Relaxed structures: P63/mmc C(0001) on P-4m2 InGaAs2(100) [zincblende (110)]

10 cells of C(0001) on 2 of InGaAs2(100), with [1-100] along [010]; the film is strained by −2.9% and −3.4% in the plane and −0.9% along its normal. The learned potential PET-MAD placed the film on the substrate, for up to three pairs of terminations. DFT then relaxed up to 6 Å on each side of the interface, with the rest of the substrate held and the rest of the film rigid, and the same atoms of each slab alone.

The interface (As24C80Ga12In12), relaxed in r2SCAN+rVV10:
128
Lattice="4.1287 0 0 0 11.8581 0 0 0 51.2" pbc="T T F"
As 4.125 1.472 6.767
As 4.125 7.401 6.767
Ga 2.061 2.571 7.536
Ga 2.061 8.5 7.536
In 0.001 0.029 9.002
In 0.001 5.958 9.002
As 2.063 4.346 9.196
As 2.063 10.274 9.196
As 0.002 1.565 11.172
Ga 2.066 2.944 11.238
As 0.002 7.494 11.172
Ga 2.066 8.873 11.238
In 0 0 13.273
As 2.064 4.327 13.273
In 0 5.929 13.273
As 2.064 10.256 13.273
As 0 1.602 15.338
Ga 2.064 2.965 15.338
As 0 7.531 15.338
Ga 2.064 8.893 15.338
In 0 0 17.402
As 2.064 4.327 17.402
In 0 5.929 17.402
As 2.064 10.256 17.402
As 0 1.602 19.466
Ga 2.064 2.965 19.466
As 0 7.531 19.466
Ga 2.064 8.893 19.466
In 0 0 21.531
As 2.064 4.327 21.531
In 0 5.929 21.531
As 2.064 10.256 21.531
As 0 1.602 23.595
Ga 2.064 2.965 23.595
As 0 7.531 23.595
Ga 2.064 8.893 23.595
In 4.128 0 25.661
As 2.064 4.324 25.66
In 0 5.937 25.669
As 2.064 10.243 25.664
As 0 1.628 27.741
Ga 2.063 3.01 27.772
As 0.001 7.542 27.772
Ga 2.065 8.932 27.78
In 4.126 5.543 29.425
In 0.004 11.482 29.371
As 2.062 4.094 29.976
As 2.068 10.063 29.966
C 0.821 6.679 32.887
C 3.57 6.677 32.884
C 1.505 7.895 32.907
C 2.883 7.892 32.905
C 1.505 5.484 33.109
C 2.883 5.484 33.108
C 0.818 9.083 33.143
C 3.567 9.082 33.141
C 0.819 4.321 33.449
C 3.568 4.321 33.447
C 1.504 10.244 33.489
C 2.883 10.244 33.487
C 1.506 3.159 33.788
C 2.885 3.156 33.786
C 0.818 11.412 33.813
C 3.567 11.412 33.813
C 1.502 0.751 34.013
C 2.881 0.75 34.012
C 0.819 1.966 34.002
C 3.569 1.963 34.004
C 2.562 7.239 36.365
C 3.939 7.242 36.364
C 0.496 6.039 36.483
C 1.874 6.035 36.482
C 0.499 8.445 36.478
C 1.877 8.444 36.478
C 2.562 4.863 36.768
C 3.94 4.864 36.767
C 2.563 9.618 36.76
C 3.941 9.619 36.759
C 0.496 3.7 37.089
C 1.874 3.7 37.089
C 0.497 10.783 37.081
C 1.875 10.781 37.08
C 2.562 0.105 37.32
C 3.94 0.108 37.32
C 2.56 2.516 37.324
C 3.938 2.517 37.326
C 0.498 1.313 37.408
C 1.876 1.31 37.409
C 1.076 0.1 40.49
C 2.451 0.1 40.49
C 0.386 1.285 40.49
C 3.14 1.285 40.49
C 1.076 2.471 40.49
C 2.451 2.471 40.49
C 0.386 3.657 40.49
C 3.14 3.657 40.49
C 1.076 4.843 40.49
C 2.451 4.843 40.49
C 0.386 6.029 40.49
C 3.14 6.029 40.49
C 1.076 7.214 40.49
C 2.451 7.214 40.49
C 0.386 8.4 40.49
C 3.14 8.4 40.49
C 1.076 9.586 40.49
C 2.451 9.586 40.49
C 0.386 10.772 40.49
C 3.14 10.772 40.49
C 2.42 0.096 44.01
C 3.794 0.096 44.009
C 0.355 1.282 44.01
C 1.73 1.282 44.009
C 2.42 2.467 44.01
C 3.794 2.468 44.009
C 0.355 3.653 44.01
C 1.73 3.653 44.009
C 2.42 4.839 44.01
C 3.794 4.839 44.009
C 0.355 6.025 44.01
C 1.73 6.025 44.009
C 2.42 7.211 44.01
C 3.794 7.211 44.009
C 0.355 8.396 44.01
C 1.73 8.397 44.009
C 2.42 9.582 44.01
C 3.794 9.582 44.009
C 0.355 10.768 44.01
C 1.73 10.768 44.009

The interface (As24C80Ga12In12), relaxed in r2SCAN+rVV10:
128
Lattice="4.1287 0 0 0 11.8581 0 0 0 51.2" pbc="T T F"
As 2.058 4.101 6.72
As 2.058 10.031 6.72
In 4.123 5.509 7.358
In 4.123 11.438 7.358
Ga 2.066 2.978 8.92
Ga 2.066 8.907 8.92
As 0 1.605 8.967
As 0 7.534 8.967
As 2.065 4.307 11.036
As 2.065 10.236 11.036
In 0.001 5.923 11.059
In 0.001 11.852 11.059
As 0 1.602 13.108
Ga 2.064 2.965 13.108
As 0 7.531 13.108
Ga 2.064 8.893 13.108
In 0 0 15.172
As 2.064 4.327 15.172
In 0 5.929 15.172
As 2.064 10.256 15.172
As 0 1.602 17.237
Ga 2.064 2.965 17.237
As 0 7.531 17.237
Ga 2.064 8.893 17.237
In 0 0 19.301
As 2.064 4.327 19.301
In 0 5.929 19.301
As 2.064 10.256 19.301
As 0 1.602 21.365
Ga 2.064 2.965 21.365
As 0 7.531 21.365
Ga 2.064 8.893 21.365
In 0 0 23.43
As 2.064 4.327 23.43
In 0 5.929 23.43
As 2.064 10.256 23.43
As 4.126 1.571 25.549
Ga 2.061 2.953 25.475
As 4.126 7.49 25.549
Ga 2.062 8.874 25.469
As 2.058 4.34 27.542
As 2.056 10.286 27.513
In 4.12 0.036 27.72
In 4.121 5.955 27.729
Ga 2.052 2.559 29.213
Ga 2.055 8.499 29.164
As 4.116 1.45 29.975
As 4.119 7.42 29.955
C 1.51 4.18 32.997
C 2.889 4.18 32.996
C 0.824 5.395 33.046
C 3.576 5.394 33.048
C 0.824 2.978 33.178
C 3.573 2.978 33.179
C 1.512 6.579 33.304
C 2.892 6.581 33.301
C 1.51 1.81 33.509
C 2.889 1.811 33.512
C 0.826 7.739 33.659
C 3.576 7.739 33.658
C 0.825 0.652 33.867
C 3.574 0.65 33.867
C 1.512 8.906 33.986
C 2.89 8.907 33.983
C 1.51 11.321 34.116
C 2.889 11.32 34.115
C 0.825 10.107 34.161
C 3.576 10.107 34.163
C 0.581 4.534 36.514
C 1.959 4.537 36.511
C 2.643 3.331 36.637
C 4.024 3.33 36.64
C 2.648 5.743 36.615
C 4.027 5.74 36.61
C 0.579 2.155 36.939
C 1.96 2.156 36.934
C 0.583 6.914 36.898
C 1.962 6.916 36.901
C 2.646 8.077 37.233
C 4.025 8.075 37.23
C 2.644 0.992 37.267
C 4.022 0.993 37.271
C 0.581 9.257 37.485
C 1.961 9.258 37.493
C 0.58 11.668 37.515
C 1.958 11.669 37.513
C 2.645 10.464 37.596
C 4.024 10.461 37.592
C 1.191 0.95 40.686
C 2.566 0.95 40.686
C 0.501 2.136 40.686
C 3.255 2.136 40.686
C 1.191 3.321 40.686
C 2.566 3.322 40.686
C 0.501 4.507 40.686
C 3.255 4.507 40.686
C 1.191 5.693 40.686
C 2.566 5.693 40.686
C 0.501 6.879 40.686
C 3.255 6.879 40.686
C 1.191 8.065 40.686
C 2.566 8.065 40.686
C 0.501 9.251 40.686
C 3.255 9.251 40.686
C 1.191 10.436 40.686
C 2.566 10.437 40.686
C 0.501 11.622 40.686
C 3.255 11.622 40.686
C 2.535 0.946 44.206
C 3.91 0.947 44.205
C 0.47 2.132 44.206
C 1.845 2.132 44.205
C 2.535 3.318 44.206
C 3.91 3.318 44.205
C 0.47 4.504 44.206
C 1.845 4.504 44.205
C 2.535 5.689 44.206
C 3.91 5.69 44.205
C 0.47 6.875 44.206
C 1.845 6.875 44.205
C 2.535 8.061 44.206
C 3.91 8.061 44.205
C 0.47 9.247 44.206
C 1.845 9.247 44.205
C 2.535 10.433 44.206
C 3.91 10.433 44.205
C 0.47 11.618 44.206
C 1.845 11.619 44.205
